Relaxed surfaces of Cr3B4Si (Pmmm)

Miller indices refer to the conventional cell with roughly a = 2.9 Å, b = 2.9 Å, c = 7.8 Å. A slab's termination, or an adsorbate's site, needn't be the most stable one. Unless it was free, the lattice is the bulk crystal's, which may come from another functional.

A (001) slab (32 B, 24 Cr and 8 Si atoms), relaxed in r2SCAN:
64
Lattice="5.8934 0 0 0 5.8541 0 0 0 29.7732" pbc="T T F"
Si 1.473 0 7.243
Si 4.42 2.927 7.243
Cr 0 1.464 8.607
Cr 2.947 1.464 8.607
Cr 0 4.391 8.607
Cr 2.947 4.391 8.607
B 4.42 0 9.155
B 1.473 2.927 9.155
B 1.473 0 9.285
B 4.42 2.927 9.285
B 4.42 1.443 10.149
B 1.473 1.484 10.149
B 1.473 4.37 10.149
B 4.42 4.411 10.149
Cr 2.951 0 11.02
Cr 5.889 0 11.02
Cr 0.005 2.927 11.02
Cr 2.942 2.927 11.02
B 1.473 1.467 11.873
B 4.42 1.46 11.873
B 1.473 4.387 11.873
B 4.42 4.394 11.873
B 1.473 0 12.781
B 4.42 0 12.787
B 1.473 2.927 12.787
B 4.42 2.927 12.781
Cr 0 1.464 13.45
Cr 2.947 1.464 13.45
Cr 0 4.391 13.45
Cr 2.947 4.391 13.45
Si 1.473 0 14.887
Si 4.42 0 14.887
Si 1.473 2.927 14.887
Si 4.42 2.927 14.887
Cr 0 1.464 16.324
Cr 2.947 1.464 16.324
Cr 0 4.391 16.324
Cr 2.947 4.391 16.324
B 1.473 0 16.987
B 4.42 0 16.992
B 1.473 2.927 16.992
B 4.42 2.927 16.987
B 1.473 1.46 17.9
B 4.42 1.467 17.9
B 1.473 4.394 17.9
B 4.42 4.387 17.9
Cr 0.005 0 18.753
Cr 2.942 0 18.753
Cr 2.951 2.927 18.753
Cr 5.889 2.927 18.753
B 1.473 1.443 19.625
B 4.42 1.484 19.625
B 1.473 4.411 19.625
B 4.42 4.37 19.625
B 4.42 0 20.488
B 1.473 2.927 20.488
B 1.473 0 20.618
B 4.42 2.927 20.618
Cr 0 1.464 21.166
Cr 2.947 1.464 21.166
Cr 0 4.391 21.166
Cr 2.947 4.391 21.166
Si 4.42 0 22.531
Si 1.473 2.927 22.531

A (001) slab (16 B, 12 Cr and 4 Si atoms, net moment 6.4 μB), relaxed in r2SCAN with the first 12 atoms held:
32
Lattice="2.9467 0 0 0 5.8541 0 0 0 28.3354" pbc="T T F"
B 1.473 0 11.347
B 1.473 2.927 11.347
Cr 0 1.464 12.011
Cr 0 4.391 12.011
Si 1.473 0 13.449
Si 1.473 2.927 13.449
Cr 0 1.464 14.887
Cr 0 4.391 14.887
B 1.473 0 15.551
B 1.473 2.927 15.551
B 1.473 1.464 16.461
B 1.473 4.391 16.461
Cr 0 1.459 7.091
Cr 0 4.395 7.091
B 1.473 0 7.809
B 1.473 2.927 7.785
B 1.473 1.464 8.709
B 1.473 4.39 8.709
Cr 0 0 9.629
Cr 0 2.927 9.593
B 1.473 1.468 10.434
B 1.473 4.386 10.434
Cr 0 0 17.316
Cr 0 2.927 17.317
B 1.473 1.464 18.183
B 1.473 4.391 18.183
B 1.473 0 19.119
B 1.473 2.927 19.119
Cr 0 1.463 19.729
Cr 0 4.391 19.729
Si 1.473 0 21.309
Si 1.473 2.927 21.309

A (013) slab (48 B, 36 Cr and 12 Si atoms, net moment 17.5 μB), relaxed in r2SCAN:
96
Lattice="5.8541 0 0 0 11.754 0 0 0 24.7128" pbc="T T F"
B 0 4.42 7.143
B 0 0.017 7.193
B 2.927 0 7.184
B 1.486 3.788 7.206
B 4.368 3.788 7.206
Si 0 8.117 7.376
Si 2.927 8.105 7.381
Cr 1.429 6.024 7.513
Cr 4.425 6.024 7.513
B 1.464 0.652 7.555
B 4.391 0.652 7.555
Cr 0 2.273 7.646
Cr 1.472 10.226 7.6
Cr 4.382 10.226 7.6
Cr 2.927 2.231 7.672
B 2.927 4.45 7.721
B 0 9.482 9.043
B 1.462 1.66 9.115
B 4.392 1.66 9.115
B 2.927 9.483 9.057
Cr 0 0.048 9.45
Cr 2.927 0.023 9.448
Cr 1.48 3.785 9.387
Cr 4.374 3.785 9.387
Si 0 5.748 9.521
Si 2.927 5.778 9.511
Cr 1.471 7.93 9.539
Cr 4.383 7.93 9.539
B 1.462 10.1 9.733
B 4.393 10.1 9.733
B 0 2.288 9.815
B 2.927 2.267 9.839
B 0 7.254 11.021
B 2.927 7.274 11.03
B 1.464 11.22 11.034
B 4.39 11.22 11.034
Cr 1.462 1.586 11.282
Cr 4.392 1.586 11.282
Si 2.927 3.642 11.41
Si 0 3.659 11.395
Cr 0 9.546 11.371
Cr 2.927 9.567 11.364
Cr 1.473 5.728 11.525
Cr 4.381 5.728 11.525
B 0 0.056 11.722
B 2.927 0.059 11.729
B 1.465 7.867 11.712
B 4.39 7.867 11.712
B 0 5.049 12.991
B 2.927 5.046 12.984
B 1.465 8.993 13.001
B 4.39 8.993 13.001
Cr 1.473 11.131 13.188
Cr 4.381 11.131 13.188
Si 0 1.446 13.318
Si 2.927 1.464 13.302
Cr 0 7.313 13.342
Cr 2.927 7.292 13.349
Cr 1.462 3.52 13.431
Cr 4.392 3.52 13.431
B 1.464 5.64 13.679
B 4.39 5.64 13.679
B 0 9.605 13.692
B 2.927 9.586 13.683
B 0 2.818 14.898
B 2.927 2.838 14.873
B 1.462 6.759 14.98
B 4.393 6.759 14.98
Cr 1.471 8.929 15.174
Cr 4.383 8.929 15.174
Si 0 11.111 15.192
Si 2.927 11.081 15.201
Cr 1.48 1.32 15.326
Cr 4.374 1.32 15.326
Cr 0 5.058 15.263
Cr 2.927 5.082 15.265
B 1.462 3.445 15.597
B 4.392 3.445 15.597
B 0 7.377 15.669
B 2.927 7.377 15.656
B 2.927 0.655 16.992
Cr 2.927 2.875 17.04
Cr 0 2.832 17.067
Cr 1.472 6.634 17.112
Cr 4.382 6.634 17.112
B 1.464 4.453 17.158
B 4.391 4.453 17.158
Cr 1.429 10.836 17.199
Cr 4.425 10.836 17.199
Si 0 8.742 17.337
Si 2.927 8.755 17.332
B 1.486 1.318 17.506
B 4.368 1.318 17.506
B 0 5.089 17.52
B 2.927 5.105 17.529
B 0 0.686 17.569

A (111) slab (48 B, 36 Cr and 12 Si atoms), relaxed in r2SCAN:
96
Lattice="8.3068 0 0 2.0906 8.0201 0 0 0 25.3976" pbc="T T F"
B 3.073 2.564 7.159
B 7.227 2.564 7.159
Cr 1.08 3.225 7.445
Cr 5.233 3.225 7.445
B 2.076 7.735 7.47
B 6.229 7.735 7.47
B 4.177 1.384 7.646
B 8.33 1.384 7.646
Si 3.173 4.571 7.56
Si 7.326 4.571 7.56
Cr 2.112 0.595 7.793
Cr 6.266 0.595 7.793
B 3.189 6.612 8.035
B 7.342 6.612 8.035
Cr 5.275 5.932 8.1
Cr 9.429 5.932 8.1
B 1.003 1.962 9.127
B 5.156 1.962 9.127
Cr 3.109 2.605 9.368
Cr 7.262 2.605 9.368
B 4.154 7.182 9.43
B 8.308 7.182 9.43
Cr 4.15 0.01 9.698
Cr 8.303 0.01 9.698
Si 5.183 3.994 9.775
Si 9.336 3.994 9.775
B 2.066 0.834 9.916
B 6.22 0.834 9.916
Cr 3.12 5.425 10.072
Cr 7.274 5.425 10.072
B 5.211 6.056 10.211
B 9.364 6.056 10.211
B 3.104 1.429 11.162
B 7.257 1.429 11.162
Cr 1.023 2.065 11.342
Cr 5.176 2.065 11.342
B 2.084 6.658 11.467
B 6.238 6.658 11.467
Si 3.099 3.471 11.692
Si 7.252 3.471 11.692
Cr 4.184 7.485 11.69
Cr 8.337 7.485 11.69
B 4.149 0.29 11.923
B 8.303 0.29 11.923
Cr 5.188 4.874 12.068
Cr 9.341 4.874 12.068
B 3.11 5.507 12.226
B 7.263 5.507 12.226
B 1.016 0.9 13.172
B 5.169 0.9 13.172
Cr 3.091 1.533 13.33
Cr 7.244 1.533 13.33
B 4.13 6.117 13.475
B 8.283 6.117 13.475
Si 1.027 2.936 13.706
Si 5.18 2.936 13.706
Cr 2.033 6.942 13.707
Cr 6.186 6.942 13.707
B 4.132 7.769 13.931
B 8.285 7.769 13.931
Cr 3.103 4.342 14.056
Cr 7.256 4.342 14.056
B 5.176 4.978 14.236
B 9.329 4.978 14.236
B 3.068 0.351 15.187
B 7.222 0.351 15.187
Cr 1.005 0.982 15.325
Cr 5.159 0.982 15.325
B 2.059 5.573 15.481
B 6.213 5.573 15.481
Si 3.096 2.413 15.623
Si 7.25 2.413 15.623
Cr 4.129 6.397 15.699
Cr 8.283 6.397 15.699
Cr 1.017 3.802 16.03
Cr 5.17 3.802 16.03
B 2.062 7.245 15.967
B 6.215 7.245 15.967
B 3.123 4.445 16.27
B 7.276 4.445 16.27
Cr 3.004 0.475 17.298
Cr 7.157 0.475 17.298
B 3.027 7.815 17.363
B 7.181 7.815 17.363
Cr 2.013 5.812 17.605
Cr 6.167 5.812 17.605
Si 0.953 1.836 17.837
Si 5.107 1.836 17.837
B 4.103 5.023 17.752
B 8.256 5.023 17.752
B 4.141 6.692 17.928
B 8.294 6.692 17.928
Cr 3.046 3.182 17.953
Cr 7.199 3.182 17.953
B 1.052 3.843 18.239
B 5.206 3.843 18.239

A (110) slab (40 B, 30 Cr and 10 Si atoms), relaxed in r2SCAN with the first 32 atoms held:
80
Lattice="7.7466 0 0 0 8.3068 0 0 0 23.6249" pbc="T T F"
Cr 0 0.028 10.255
B 0.861 2.104 10.255
B 6.886 2.104 10.255
Cr 0 4.181 10.255
B 0.861 6.258 10.255
B 6.886 6.258 10.255
B 1.771 1.073 11.293
Si 3.873 1.073 11.293
B 5.975 1.073 11.293
Cr 2.435 3.15 11.293
Cr 5.311 3.15 11.293
B 1.771 5.226 11.293
Si 3.873 5.226 11.293
B 5.975 5.226 11.293
Cr 2.435 7.303 11.293
Cr 5.311 7.303 11.293
B 0.861 0.042 12.332
B 6.886 0.042 12.332
Cr 0 2.118 12.332
B 0.861 4.195 12.332
B 6.886 4.195 12.332
Cr 0 6.272 12.332
Cr 2.435 1.087 13.37
Cr 5.311 1.087 13.37
B 1.771 3.164 13.37
Si 3.873 3.164 13.37
B 5.975 3.164 13.37
Cr 2.435 5.24 13.37
Cr 5.311 5.24 13.37
B 1.771 7.317 13.37
Si 3.873 7.317 13.37
B 5.975 7.317 13.37
Si 3.873 0.998 6.919
Si 3.873 5.152 6.919
B 1.838 1.084 7.159
B 5.909 1.084 7.159
B 1.838 5.238 7.159
B 5.909 5.238 7.159
Cr 2.563 3.077 7.289
Cr 5.183 3.077 7.289
Cr 2.563 7.231 7.289
Cr 5.183 7.231 7.289
B 0.861 4.131 7.982
B 6.886 4.131 7.982
B 0.861 8.284 7.982
B 6.886 8.284 7.982
Cr 0 2.031 8.136
Cr 0 6.184 8.136
B 1.739 3.149 9.192
B 6.008 3.149 9.192
B 1.739 7.302 9.192
B 6.008 7.302 9.192
Cr 2.421 1.055 9.27
Cr 5.326 1.055 9.27
Si 3.873 3.14 9.321
Cr 2.421 5.208 9.27
Cr 5.326 5.208 9.27
Si 3.873 7.294 9.321
Cr 0 0.026 14.359
B 0.875 2.096 14.399
B 6.872 2.096 14.399
Cr 0 4.18 14.359
B 0.875 6.25 14.399
B 6.872 6.25 14.399
Cr 2.408 3.242 15.406
Cr 5.339 3.242 15.406
Cr 2.408 7.395 15.406
Cr 5.339 7.395 15.406
Si 3.873 1.174 15.499
Si 3.873 5.327 15.499
B 1.793 1.144 15.638
B 5.954 1.144 15.638
B 1.793 5.297 15.638
B 5.954 5.297 15.638
Cr 0 2.174 16.316
Cr 0 6.328 16.316
B 0.825 0.049 16.494
B 6.922 0.049 16.494
B 0.825 4.202 16.494
B 6.922 4.202 16.494
